Relaxed structures: P3221 SiO2(10-10) on P63mc BeO(0001)B

2 cells of SiO2(10-10) on 8 of BeO(0001)B, with [0001] along [11-20]; the film is strained by −0.1% and −4.5% in the plane and +1.0% along its normal. The learned potential PET-MAD placed the film on the substrate, for up to three pairs of terminations. DFT then relaxed up to 6 Å on each side of the interface, with the rest of the substrate held and the rest of the film rigid, and the same atoms of each slab alone.

The interface (72 Be, 132 O and 30 Si atoms), relaxed in r2SCAN+rVV10:
234
Lattice="5.3774 0 0 0 9.3139 0 0 0 53.76" pbc="T T F"
O 2.708 4.633 6.555
O 0.02 9.29 6.555
Be 1.179 0.672 7.537
Be 4.242 0.661 7.52
Be 2.685 3.335 7.501
Be 1.553 5.318 7.52
Be 3.867 5.329 7.537
Be 5.373 7.992 7.501
O 2.688 1.536 7.83
O 0 6.192 7.83
Be 0.001 3.107 8.147
Be 2.69 7.764 8.147
O 0.009 1.595 8.293
O 1.305 3.857 8.284
O 4.06 3.854 8.296
O 2.698 6.252 8.293
O 1.371 8.511 8.296
O 3.994 8.514 8.284
Be 2.691 1.558 9.714
Be 0.003 6.215 9.714
Be 5.373 1.513 9.902
Be 1.367 3.888 9.899
Be 4.027 3.886 9.897
Be 2.684 6.17 9.902
Be 1.338 8.543 9.897
Be 4.055 8.545 9.899
O 1.374 0.785 10.374
O 4.003 0.779 10.377
O 0.007 3.09 10.406
O 2.699 3.083 10.373
O 1.314 5.436 10.377
O 4.063 5.442 10.374
O 0.01 7.74 10.373
O 2.696 7.747 10.406
Be 1.344 0.776 12.029
Be 4.033 0.776 12.029
Be 0 3.105 12.029
Be 2.689 3.105 12.029
Be 1.344 5.433 12.029
Be 4.033 5.433 12.029
Be 0 7.762 12.029
Be 2.689 7.762 12.029
O 0 1.552 12.562
O 2.689 1.552 12.562
O 1.344 3.881 12.562
O 4.033 3.881 12.562
O 0 6.209 12.562
O 2.689 6.209 12.562
O 1.344 8.538 12.562
O 4.033 8.538 12.562
Be 0 1.552 14.213
Be 2.689 1.552 14.213
Be 1.344 3.881 14.213
Be 4.033 3.881 14.213
Be 0 6.209 14.213
Be 2.689 6.209 14.213
Be 1.344 8.538 14.213
Be 4.033 8.538 14.213
O 1.344 0.776 14.745
O 4.033 0.776 14.745
O 0 3.105 14.745
O 2.689 3.105 14.745
O 1.344 5.433 14.745
O 4.033 5.433 14.745
O 0 7.762 14.745
O 2.689 7.762 14.745
Be 1.344 0.776 16.396
Be 4.033 0.776 16.396
Be 0 3.105 16.396
Be 2.689 3.105 16.396
Be 1.344 5.433 16.396
Be 4.033 5.433 16.396
Be 0 7.762 16.396
Be 2.689 7.762 16.396
O 0 1.552 16.929
O 2.689 1.552 16.929
O 1.344 3.881 16.929
O 4.033 3.881 16.929
O 0 6.209 16.929
O 2.689 6.209 16.929
O 1.344 8.538 16.929
O 4.033 8.538 16.929
Be 0 1.552 18.579
Be 2.689 1.552 18.579
Be 1.344 3.881 18.579
Be 4.033 3.881 18.579
Be 0 6.209 18.579
Be 2.689 6.209 18.579
Be 1.344 8.538 18.579
Be 4.033 8.538 18.579
O 1.344 0.776 19.112
O 4.033 0.776 19.112
O 0 3.105 19.112
O 2.689 3.105 19.112
O 1.344 5.433 19.112
O 4.033 5.433 19.112
O 0 7.762 19.112
O 2.689 7.762 19.112
Be 1.344 0.776 20.762
Be 4.033 0.776 20.762
Be 0 3.105 20.762
Be 2.689 3.105 20.762
Be 1.344 5.433 20.762
Be 4.033 5.433 20.762
Be 0 7.762 20.762
Be 2.689 7.762 20.762
O 0 1.552 21.295
O 2.689 1.552 21.295
O 1.344 3.881 21.295
O 4.033 3.881 21.295
O 0 6.209 21.295
O 2.689 6.209 21.295
O 1.344 8.538 21.295
O 4.033 8.538 21.295
Be 0.01 1.552 22.921
Be 2.671 1.574 22.927
Be 4.034 3.858 22.926
Be 0.01 6.209 22.921
Be 2.671 6.231 22.927
Be 4.034 8.515 22.926
Be 1.347 3.885 22.966
Be 1.347 8.542 22.966
O 4.041 0.766 23.428
O 4.041 5.423 23.428
O 1.329 0.79 23.465
O 2.709 3.126 23.483
O 5.356 3.076 23.536
O 1.329 5.447 23.465
O 5.356 7.733 23.536
O 2.709 7.782 23.483
Be 3.916 0.845 24.966
Be 3.916 5.502 24.966
Be 1.434 0.733 25.131
Be 1.434 5.39 25.131
Be 0.074 3.115 25.199
Be 2.624 3.076 25.195
Be 2.624 7.733 25.195
Be 0.074 7.772 25.199
O 2.7 1.565 25.547
O 2.7 6.222 25.547
O 1.363 3.884 25.574
O 1.363 8.54 25.574
O 5.355 1.451 25.823
O 4.113 4.012 25.829
O 5.355 6.108 25.823
O 4.113 8.669 25.829
Si 4.798 0.373 26.994
Si 4.798 5.03 26.994
O 0.342 4.125 27.93
O 0.342 8.782 27.93
O 3.886 1.213 28.026
O 3.886 5.87 28.026
O 1.516 1.968 28.922
O 1.516 6.625 28.922
Si 1.058 3.491 29.206
Si 1.058 8.148 29.206
Si 2.871 1.146 29.275
Si 2.871 5.803 29.275
O 2.421 4.282 29.55
O 2.421 8.938 29.55
O 0.022 3.559 30.437
O 0.022 8.216 30.437
O 3.55 1.688 30.626
O 3.55 6.345 30.626
Si 4.664 2.528 31.428
Si 4.663 7.185 31.428
O 0.391 1.516 32.032
O 0.391 6.173 32.032
O 3.963 3.35 32.623
O 3.963 8.008 32.623
O 1.51 4.126 33.212
O 1.51 8.783 33.212
Si 0.962 0.964 33.427
Si 0.962 5.62 33.427
Si 2.792 3.292 33.734
Si 2.792 7.949 33.734
O 2.242 1.798 33.95
O 2.242 6.455 33.95
O 5.17 1.021 34.539
O 5.17 5.678 34.539
O 3.376 3.831 35.133
O 3.376 8.488 35.133
Si 4.566 0.099 35.713
Si 4.566 4.756 35.713
O 0.378 3.831 36.293
O 0.378 8.488 36.293
O 3.963 1.022 36.888
O 3.963 5.679 36.888
O 1.51 1.797 37.477
O 1.51 6.454 37.477
Si 0.962 3.292 37.692
Si 0.962 7.949 37.692
Si 2.792 0.963 37.999
Si 2.792 5.62 37.999
O 2.242 4.126 38.215
O 2.242 8.783 38.215
O 5.17 3.349 38.804
O 5.17 8.006 38.804
O 3.376 1.502 39.398
O 3.376 6.159 39.398
Si 4.566 2.428 39.978
Si 4.566 7.085 39.978
O 0.378 1.503 40.558
O 0.378 6.16 40.558
O 3.963 3.35 41.153
O 3.963 8.008 41.153
O 1.51 4.126 41.742
O 1.51 8.783 41.742
Si 0.962 0.964 41.956
Si 0.962 5.62 41.956
Si 2.8 3.285 42.264
Si 2.8 7.942 42.264
O 2.24 1.793 42.495
O 2.24 6.45 42.495
O 5.126 1.074 43.033
O 5.126 5.731 43.033
O 3.46 3.775 43.648
O 3.46 8.431 43.648
Si 4.544 0.16 44.231
Si 4.544 4.817 44.231
O 0.463 4.226 44.966
O 0.463 8.883 44.966
O 3.703 1.018 45.332
O 3.703 5.674 45.332
O 1.587 2.316 46.088
O 1.587 6.973 46.088
Si 2.458 1.059 46.281
Si 2.458 5.716 46.281
Si 0.597 3.567 46.501
Si 0.597 8.224 46.501
O 1.814 4.574 47.14
O 1.814 9.231 47.14
O 4.646 3.282 47.214
O 4.646 7.939 47.214

The strained slab of P3221 SiO2(10-10) alone (60 O and 30 Si atoms), relaxed in r2SCAN+rVV10:
90
Lattice="5.3774 0 0 0 9.3139 0 0 0 34.56" pbc="T T F"
O 0.111 1.422 6.836
O 0.186 6.112 6.886
Si 5.123 0.653 8.074
Si 5.147 5.328 8.097
O 0.4 3.955 8.66
O 0.415 8.621 8.656
O 3.934 1.067 9.094
O 3.937 5.742 9.091
O 1.466 1.791 9.784
O 1.464 6.449 9.787
Si 0.998 3.332 10.009
Si 0.996 7.992 10.009
Si 2.818 0.979 10.24
Si 2.82 5.64 10.237
O 2.329 4.124 10.474
O 2.323 8.78 10.49
O 5.229 8.064 11.147
O 5.24 3.41 11.155
O 3.4 1.553 11.627
O 3.399 6.204 11.629
Si 4.576 2.456 12.27
Si 4.574 7.112 12.269
O 0.361 1.5 12.857
O 0.362 6.159 12.857
O 3.946 3.351 13.452
O 3.946 8.008 13.452
O 1.494 4.127 14.04
O 1.494 8.784 14.04
Si 0.945 0.964 14.255
Si 0.945 5.621 14.255
Si 2.775 3.293 14.562
Si 2.775 7.95 14.562
O 2.225 1.799 14.779
O 2.225 6.456 14.779
O 5.153 1.022 15.367
O 5.153 5.679 15.367
O 3.359 3.832 15.961
O 3.359 8.489 15.961
Si 4.549 0.1 16.541
Si 4.549 4.757 16.541
O 0.361 3.832 17.122
O 0.361 8.489 17.122
O 3.946 1.023 17.716
O 3.946 5.68 17.716
O 1.494 1.798 18.305
O 1.494 6.455 18.305
Si 0.945 3.293 18.52
Si 0.945 7.95 18.52
Si 2.775 0.964 18.827
Si 2.775 5.621 18.827
O 2.225 4.127 19.044
O 2.225 8.784 19.044
O 5.153 3.35 19.632
O 5.153 8.007 19.632
O 3.359 1.503 20.226
O 3.359 6.16 20.226
Si 4.549 2.429 20.806
Si 4.549 7.086 20.806
O 0.361 1.503 21.387
O 0.361 6.16 21.387
O 3.946 3.351 21.981
O 3.946 8.008 21.981
O 1.494 4.127 22.57
O 1.494 8.784 22.57
Si 0.945 0.964 22.785
Si 0.945 5.621 22.785
Si 2.783 3.286 23.092
Si 2.783 7.943 23.092
O 2.224 1.794 23.323
O 2.224 6.451 23.323
O 5.109 1.075 23.862
O 5.109 5.732 23.862
O 3.443 3.775 24.477
O 3.443 8.432 24.477
Si 4.527 0.161 25.06
Si 4.527 4.818 25.06
O 0.446 4.227 25.795
O 0.446 8.884 25.795
O 3.686 1.018 26.16
O 3.686 5.675 26.16
O 1.57 2.317 26.916
O 1.57 6.974 26.916
Si 2.441 1.06 27.109
Si 2.441 5.716 27.109
Si 0.58 3.568 27.329
Si 0.58 8.225 27.329
O 4.629 3.283 28.043
O 1.797 4.575 27.968
O 4.629 7.94 28.043
O 1.797 9.232 27.968

The interface (72 Be, 132 O and 30 Si atoms), relaxed in r2SCAN+rVV10:
234
Lattice="5.3774 0 0 0 9.3139 0 0 0 56" pbc="T T F"
O 2.708 4.633 7.321
O 0.02 9.29 7.321
Be 1.179 0.672 8.303
Be 4.242 0.661 8.286
Be 2.685 3.335 8.266
Be 1.553 5.318 8.286
Be 3.867 5.329 8.303
Be 5.373 7.992 8.266
O 2.688 1.536 8.596
O 0 6.192 8.596
Be 0.001 3.107 8.913
Be 2.69 7.764 8.913
O 1.305 3.857 9.05
O 3.994 8.514 9.05
O 0.009 1.595 9.059
O 4.06 3.854 9.062
O 2.698 6.252 9.059
O 1.371 8.511 9.062
Be 2.691 1.558 10.48
Be 0.003 6.215 10.48
Be 5.373 1.513 10.668
Be 1.367 3.888 10.665
Be 4.027 3.886 10.662
Be 2.684 6.17 10.668
Be 1.338 8.543 10.662
Be 4.055 8.545 10.665
O 1.374 0.785 11.139
O 4.003 0.779 11.142
O 2.699 3.083 11.139
O 1.314 5.436 11.142
O 4.063 5.442 11.139
O 0.01 7.74 11.139
O 0.007 3.09 11.172
O 2.696 7.747 11.172
Be 1.344 0.776 12.795
Be 4.033 0.776 12.795
Be 0 3.105 12.795
Be 2.689 3.105 12.795
Be 1.344 5.433 12.795
Be 4.033 5.433 12.795
Be 0 7.762 12.795
Be 2.689 7.762 12.795
O 0 1.552 13.328
O 2.689 1.552 13.328
O 1.344 3.881 13.328
O 4.033 3.881 13.328
O 0 6.209 13.328
O 2.689 6.209 13.328
O 1.344 8.538 13.328
O 4.033 8.538 13.328
Be 0 1.552 14.978
Be 2.689 1.552 14.978
Be 1.344 3.881 14.978
Be 4.033 3.881 14.978
Be 0 6.209 14.978
Be 2.689 6.209 14.978
Be 1.344 8.538 14.978
Be 4.033 8.538 14.978
O 1.344 0.776 15.511
O 4.033 0.776 15.511
O 0 3.105 15.511
O 2.689 3.105 15.511
O 1.344 5.433 15.511
O 4.033 5.433 15.511
O 0 7.762 15.511
O 2.689 7.762 15.511
Be 1.344 0.776 17.161
Be 4.033 0.776 17.161
Be 0 3.105 17.161
Be 2.689 3.105 17.161
Be 1.344 5.433 17.161
Be 4.033 5.433 17.161
Be 0 7.762 17.161
Be 2.689 7.762 17.161
O 0 1.552 17.694
O 2.689 1.552 17.694
O 1.344 3.881 17.694
O 4.033 3.881 17.694
O 0 6.209 17.694
O 2.689 6.209 17.694
O 1.344 8.538 17.694
O 4.033 8.538 17.694
Be 0 1.552 19.344
Be 2.689 1.552 19.344
Be 1.344 3.881 19.344
Be 4.033 3.881 19.344
Be 0 6.209 19.344
Be 2.689 6.209 19.344
Be 1.344 8.538 19.344
Be 4.033 8.538 19.344
O 1.344 0.776 19.878
O 4.033 0.776 19.878
O 0 3.105 19.878
O 2.689 3.105 19.878
O 1.344 5.433 19.878
O 4.033 5.433 19.878
O 0 7.762 19.878
O 2.689 7.762 19.878
Be 1.344 0.776 21.528
Be 4.033 0.776 21.528
Be 0 3.105 21.528
Be 2.689 3.105 21.528
Be 1.344 5.433 21.528
Be 4.033 5.433 21.528
Be 0 7.762 21.528
Be 2.689 7.762 21.528
O 0 1.552 22.061
O 2.689 1.552 22.061
O 1.344 3.881 22.061
O 4.033 3.881 22.061
O 0 6.209 22.061
O 2.689 6.209 22.061
O 1.344 8.538 22.061
O 4.033 8.538 22.061
Be 5.373 1.546 23.696
Be 2.688 1.56 23.705
Be 1.35 3.875 23.695
Be 4.034 3.887 23.707
Be 2.688 6.217 23.705
Be 5.373 6.204 23.695
Be 1.35 8.531 23.695
Be 4.034 8.544 23.707
O 4.038 0.788 24.22
O 2.682 3.116 24.221
O 4.038 5.445 24.22
O 2.682 7.773 24.221
O 1.323 0.763 24.263
O 0.024 3.091 24.268
O 1.323 5.421 24.262
O 0.024 7.748 24.268
Be 3.928 0.73 25.873
Be 1.417 0.824 25.88
Be 2.79 3.062 25.879
Be 5.309 3.156 25.888
Be 3.928 5.387 25.873
Be 1.417 5.481 25.88
Be 2.79 7.719 25.879
Be 5.309 7.813 25.887
O 2.68 1.569 26.337
O 4.039 3.897 26.329
O 2.68 6.226 26.337
O 4.039 8.553 26.329
O 5.317 1.538 26.529
O 1.416 3.9 26.53
O 5.317 6.195 26.529
O 1.415 8.557 26.531
Si 5.251 1.604 28.208
Si 1.442 3.94 28.215
Si 5.251 6.261 28.208
Si 1.442 8.597 28.215
O 0.099 3.143 28.553
O 0.099 7.799 28.553
O 1.183 0.791 28.682
O 1.183 5.448 28.682
O 4.004 1.178 29.129
O 2.596 3.305 29.081
O 4.004 5.834 29.129
O 2.596 7.962 29.081
Si 3.326 2.299 30.104
Si 3.326 6.956 30.103
O 4.383 3.241 30.863
O 4.383 7.898 30.863
O 2.466 1.549 31.249
O 2.466 6.206 31.249
O 0.11 0.742 31.982
O 0.11 5.399 31.982
Si 4.957 3.896 32.189
Si 4.957 8.553 32.189
Si 1.41 1.582 32.48
Si 1.41 6.239 32.48
O 0.86 3.076 32.696
O 0.86 7.733 32.696
O 3.788 3.853 33.285
O 3.788 8.51 33.285
O 1.994 1.044 33.879
O 1.994 5.7 33.879
Si 3.184 0.118 34.459
Si 3.184 4.775 34.459
O 4.373 1.043 35.039
O 4.373 5.7 35.039
O 2.581 3.852 35.634
O 2.581 8.509 35.634
O 0.129 3.077 36.222
O 0.129 7.734 36.222
Si 4.958 1.582 36.437
Si 4.958 6.239 36.437
Si 1.41 3.911 36.745
Si 1.41 8.568 36.745
O 0.86 0.748 36.961
O 0.86 5.405 36.961
O 3.788 1.525 37.55
O 3.788 6.182 37.55
O 1.994 3.372 38.144
O 1.994 8.029 38.144
Si 3.184 2.446 38.724
Si 3.184 7.103 38.724
O 4.373 3.372 39.304
O 4.373 8.029 39.304
O 2.581 1.524 39.899
O 2.581 6.181 39.899
O 0.129 0.748 40.487
O 0.129 5.405 40.487
Si 4.958 3.911 40.702
Si 4.958 8.568 40.702
Si 1.41 1.582 41.01
Si 1.41 6.239 41.01
O 0.86 3.076 41.226
O 0.86 7.733 41.226
O 3.788 3.853 41.814
O 3.788 8.51 41.814
O 1.987 1.039 42.41
O 1.987 5.696 42.41
Si 3.167 0.103 42.988
Si 3.167 4.76 42.988
O 4.346 1.024 43.601
O 4.346 5.681 43.601
O 2.543 3.825 44.147
O 2.543 8.482 44.147
O 0.071 3.09 44.79
O 0.071 7.747 44.79
Si 4.934 1.577 44.988
Si 4.934 6.234 44.988
Si 1.384 3.905 45.264
Si 1.384 8.562 45.264
O 0.856 0.753 45.491
O 0.856 5.41 45.491
O 3.767 1.536 46.115
O 3.767 6.193 46.115
O 1.97 3.344 46.662
O 1.97 8.001 46.662
Si 3.178 2.487 47.284
Si 3.178 7.144 47.284
O 3.719 2.598 48.683
O 3.719 7.255 48.683

The strained slab of P3221 SiO2(10-10) alone (60 O and 30 Si atoms), relaxed in r2SCAN+rVV10:
90
Lattice="5.3774 0 0 0 9.3139 0 0 0 35.84" pbc="T T F"
O 4.532 0.696 6.959
O 2.876 3.059 7.315
Si 0.455 9.198 7.465
O 0.13 2.966 7.668
O 0.193 7.631 7.662
O 1.794 0.538 7.753
Si 4.134 2.098 7.752
O 1.28 5.174 8.041
Si 1.545 3.564 8.16
Si 0.676 6.491 8.755
O 3.929 1.602 9.283
O 4.615 6.157 9.527
O 1.988 7.141 9.527
O 1.921 3.261 9.726
Si 3.16 2.449 10.415
Si 3.372 6.85 10.386
O 4.286 3.444 11.008
O 4.194 8.129 10.99
O 2.58 1.506 11.582
O 2.694 6.082 11.665
O 0.129 0.745 12.159
O 0.139 5.408 12.159
Si 4.952 3.915 12.387
Si 4.931 8.571 12.366
Si 1.41 1.58 12.69
Si 1.41 6.237 12.69
O 0.861 3.074 12.907
O 0.861 7.731 12.907
O 3.789 3.85 13.495
O 3.789 8.508 13.495
O 1.994 1.041 14.089
O 1.994 5.698 14.089
Si 3.184 0.115 14.669
Si 3.184 4.772 14.669
O 4.374 1.04 15.25
O 4.374 5.697 15.25
O 2.582 3.849 15.845
O 2.582 8.506 15.845
O 0.129 3.074 16.433
O 0.129 7.731 16.433
Si 4.958 1.579 16.648
Si 4.958 6.236 16.648
Si 1.41 3.908 16.955
Si 1.41 8.565 16.955
O 0.861 0.745 17.172
O 0.861 5.402 17.172
O 3.789 1.522 17.76
O 3.789 6.179 17.76
O 1.994 3.369 18.354
O 1.994 8.026 18.354
Si 3.184 2.444 18.934
Si 3.184 7.101 18.934
O 4.374 3.369 19.515
O 4.374 8.026 19.515
O 2.582 1.521 20.11
O 2.582 6.178 20.11
O 0.129 0.746 20.698
O 0.129 5.403 20.698
Si 4.958 3.908 20.913
Si 4.958 8.565 20.913
Si 1.41 1.58 21.22
Si 1.41 6.237 21.22
O 0.861 3.074 21.437
O 0.861 7.731 21.437
O 3.789 3.851 22.025
O 3.789 8.508 22.025
O 1.987 1.036 22.621
O 1.987 5.693 22.621
Si 3.167 0.101 23.198
Si 3.167 4.758 23.198
O 4.346 1.022 23.812
O 4.346 5.679 23.812
O 2.543 3.822 24.357
O 2.543 8.479 24.357
O 0.071 3.087 25
O 0.071 7.744 25
Si 4.935 1.574 25.199
Si 4.935 6.231 25.199
Si 1.384 3.902 25.475
Si 1.384 8.559 25.475
O 0.857 0.75 25.702
O 0.857 5.407 25.702
O 3.768 1.533 26.325
O 3.768 6.19 26.325
O 1.97 3.342 26.872
O 1.97 7.999 26.872
Si 3.178 2.484 27.494
Si 3.178 7.141 27.494
O 3.719 2.596 28.893
O 3.719 7.253 28.893

The interface (72 Be, 132 O and 30 Si atoms), relaxed in r2SCAN+rVV10:
234
Lattice="5.3774 0 0 0 9.3139 0 0 0 53.76" pbc="T T F"
Be 2.721 1.573 7.167
Be 5.344 1.572 7.167
Be 4.033 3.843 7.169
Be 0.032 6.23 7.167
Be 2.655 6.229 7.167
Be 1.345 8.5 7.169
O 1.345 0.776 7.324
O 4.033 5.433 7.324
O 4.032 0.836 7.365
O 2.739 3.077 7.364
O 5.326 3.075 7.364
O 1.344 5.493 7.365
O 0.051 7.734 7.364
O 2.637 7.732 7.364
Be 4.034 0.738 8.964
Be 0.033 3.122 8.964
Be 2.657 3.123 8.964
Be 1.345 5.395 8.964
Be 2.722 7.779 8.964
Be 5.346 7.78 8.964
Be 1.345 0.775 9.081
Be 4.034 5.432 9.081
O 0.006 1.547 9.536
O 2.683 1.548 9.536
O 4.033 3.886 9.536
O 2.695 6.204 9.536
O 5.372 6.205 9.536
O 1.345 8.543 9.536
O 1.344 3.88 9.552
O 4.033 8.537 9.552
Be 0 1.552 11.181
Be 2.689 1.552 11.181
Be 1.344 3.881 11.181
Be 4.033 3.881 11.181
Be 0 6.209 11.181
Be 2.689 6.209 11.181
Be 1.344 8.538 11.181
Be 4.033 8.538 11.181
O 1.344 0.776 11.714
O 4.033 0.776 11.714
O 0 3.105 11.714
O 2.689 3.105 11.714
O 1.344 5.433 11.714
O 4.033 5.433 11.714
O 0 7.762 11.714
O 2.689 7.762 11.714
Be 1.344 0.776 13.364
Be 4.033 0.776 13.364
Be 0 3.105 13.364
Be 2.689 3.105 13.364
Be 1.344 5.433 13.364
Be 4.033 5.433 13.364
Be 0 7.762 13.364
Be 2.689 7.762 13.364
O 0 1.552 13.897
O 2.689 1.552 13.897
O 1.344 3.881 13.897
O 4.033 3.881 13.897
O 0 6.209 13.897
O 2.689 6.209 13.897
O 1.344 8.538 13.897
O 4.033 8.538 13.897
Be 0 1.552 15.548
Be 2.689 1.552 15.548
Be 1.344 3.881 15.548
Be 4.033 3.881 15.548
Be 0 6.209 15.548
Be 2.689 6.209 15.548
Be 1.344 8.538 15.548
Be 4.033 8.538 15.548
O 1.344 0.776 16.081
O 4.033 0.776 16.081
O 0 3.105 16.081
O 2.689 3.105 16.081
O 1.344 5.433 16.081
O 4.033 5.433 16.081
O 0 7.762 16.081
O 2.689 7.762 16.081
Be 1.344 0.776 17.731
Be 4.033 0.776 17.731
Be 0 3.105 17.731
Be 2.689 3.105 17.731
Be 1.344 5.433 17.731
Be 4.033 5.433 17.731
Be 0 7.762 17.731
Be 2.689 7.762 17.731
O 0 1.552 18.264
O 2.689 1.552 18.264
O 1.344 3.881 18.264
O 4.033 3.881 18.264
O 0 6.209 18.264
O 2.689 6.209 18.264
O 1.344 8.538 18.264
O 4.033 8.538 18.264
Be 0 1.552 19.914
Be 2.689 1.552 19.914
Be 1.344 3.881 19.914
Be 4.033 3.881 19.914
Be 0 6.209 19.914
Be 2.689 6.209 19.914
Be 1.344 8.538 19.914
Be 4.033 8.538 19.914
O 1.344 0.776 20.447
O 4.033 0.776 20.447
O 0 3.105 20.447
O 2.689 3.105 20.447
O 1.344 5.433 20.447
O 4.033 5.433 20.447
O 0 7.762 20.447
O 2.689 7.762 20.447
Be 1.341 0.758 22.072
Be 4.027 0.764 22.074
Be 0.008 3.119 22.114
Be 2.69 3.123 22.085
Be 1.341 5.415 22.072
Be 4.027 5.421 22.074
Be 0.008 7.775 22.114
Be 2.69 7.78 22.085
O 0.006 1.529 22.612
O 2.661 1.552 22.622
O 4.023 3.893 22.617
O 0.006 6.186 22.612
O 2.661 6.209 22.622
O 4.023 8.55 22.617
O 1.375 3.895 22.667
O 1.375 8.552 22.667
Be 2.676 1.562 24.208
Be 5.325 1.601 24.212
Be 2.676 6.219 24.208
Be 5.325 6.258 24.212
Be 4.058 3.893 24.298
Be 4.058 8.55 24.298
Be 1.367 3.778 24.37
Be 1.367 8.435 24.37
O 5.376 3.104 24.665
O 5.376 7.761 24.665
O 3.985 0.836 24.782
O 3.985 5.493 24.782
O 2.779 3.026 24.876
O 2.779 7.683 24.876
O 1.303 0.742 25.018
O 1.302 5.399 25.017
Be 3.848 1.931 25.982
Be 3.848 6.588 25.981
Si 1.038 1.003 26.674
Si 1.038 5.66 26.673
O 5.133 1.911 26.864
O 5.133 6.568 26.864
O 2.573 1.556 27.133
O 2.573 6.213 27.133
O 0.771 4.414 27.706
O 0.771 9.071 27.706
O 3.673 3.534 28.422
O 3.673 8.191 28.422
Si 3.178 2.02 28.622
Si 3.178 6.677 28.622
Si 4.993 4.367 28.868
Si 4.993 9.024 28.868
O 4.363 1.145 29.262
O 4.363 5.802 29.262
O 1.917 1.908 29.621
O 1.917 6.565 29.621
O 0.221 3.789 30.241
O 0.221 8.446 30.241
Si 1.364 2.825 30.827
Si 1.364 7.482 30.827
O 2.576 3.721 31.408
O 2.576 8.378 31.408
O 0.762 1.899 32
O 0.762 6.556 32
O 3.687 1.123 32.588
O 3.687 5.78 32.588
Si 3.139 4.286 32.803
Si 3.139 8.943 32.803
Si 4.969 1.957 33.111
Si 4.969 6.614 33.111
O 4.419 3.451 33.327
O 4.419 8.108 33.327
O 1.97 4.228 33.916
O 1.97 8.885 33.916
O 0.175 1.419 34.51
O 0.175 6.075 34.51
Si 1.365 0.493 35.09
Si 1.365 5.15 35.09
O 2.555 1.418 35.67
O 2.555 6.075 35.67
O 0.762 4.227 36.265
O 0.762 8.884 36.265
O 3.687 3.452 36.853
O 3.687 8.109 36.853
Si 3.139 1.957 37.069
Si 3.139 6.614 37.069
Si 4.969 4.286 37.376
Si 4.969 8.943 37.376
O 4.419 1.123 37.592
O 4.419 5.78 37.592
O 1.97 1.9 38.181
O 1.97 6.557 38.181
O 0.175 3.747 38.775
O 0.175 8.404 38.775
Si 1.365 2.821 39.355
Si 1.365 7.478 39.355
O 2.555 3.747 39.935
O 2.555 8.403 39.935
O 0.762 1.899 40.53
O 0.762 6.556 40.53
O 3.687 1.123 41.118
O 3.687 5.78 41.118
Si 3.139 4.286 41.333
Si 3.139 8.943 41.333
Si 4.977 1.964 41.641
Si 4.977 6.621 41.641
O 4.417 3.456 41.872
O 4.417 8.113 41.872
O 1.926 4.175 42.41
O 1.926 8.832 42.41
O 0.259 1.475 43.025
O 0.259 6.132 43.025
Si 1.344 0.432 43.608
Si 1.344 5.089 43.608
O 2.64 1.023 44.343
O 2.64 5.68 44.343
O 0.502 4.232 44.709
O 0.502 8.889 44.709
O 3.764 2.933 45.465
O 3.764 7.59 45.465
Si 4.635 4.191 45.657
Si 4.635 8.847 45.657
Si 2.774 1.682 45.878
Si 2.774 6.339 45.878
O 3.99 0.675 46.517
O 3.99 5.332 46.517
O 1.446 1.967 46.591
O 1.446 6.624 46.591
